Relaxed structures: P63/mmc Mg(10-11) on P42/mnm MnO2(110)

4 cells of Mg(10-11) on 4 of MnO2(110), with [1-210] along [1-10]; the film is strained by −1.4% and −3.0% in the plane and +1.5% along its normal. The learned potential PET-MAD placed the film on the substrate, for up to three pairs of terminations. DFT then relaxed up to 6 Å on each side of the interface, with the rest of the substrate held and the rest of the film rigid, and the same atoms of each slab alone.

The strained slab of P63/mmc Mg(10-11) alone (Mg40), relaxed in r2SCAN+rVV10:
40
Lattice="0 6.1953 0 -11.4499 0 0 0 0 24" pbc="T T F"
Mg -5.316 1.613 6.797
Mg -11.041 3.039 6.796
Mg -5.315 4.711 6.796
Mg -11.041 6.137 6.796
Mg -7.963 0.048 7.136
Mg -2.239 1.505 7.136
Mg -7.963 3.145 7.137
Mg -2.238 4.603 7.137
Mg -4.035 0.012 9.279
Mg -9.76 1.541 9.278
Mg -4.035 3.109 9.279
Mg -9.76 4.638 9.278
Mg -6.706 1.561 9.686
Mg -0.981 3.086 9.686
Mg -6.706 4.659 9.685
Mg -0.981 6.184 9.686
Mg -8.516 0 11.795
Mg -2.791 1.548 11.795
Mg -8.516 3.097 11.795
Mg -2.791 4.646 11.795
Mg -5.451 0 12.204
Mg -11.175 1.548 12.204
Mg -5.451 3.097 12.204
Mg -11.175 4.646 12.204
Mg -1.532 0.001 14.25
Mg -7.257 1.549 14.25
Mg -1.532 3.098 14.25
Mg -7.257 4.647 14.25
Mg -9.926 0.003 14.664
Mg -4.201 1.552 14.664
Mg -9.926 3.101 14.664
Mg -4.201 4.649 14.664
Mg -6 0.002 16.748
Mg -0.275 1.55 16.748
Mg -6 3.099 16.748
Mg -0.275 4.648 16.748
Mg -2.924 0.004 17.096
Mg -8.649 1.552 17.096
Mg -2.924 3.101 17.096
Mg -8.649 4.65 17.096
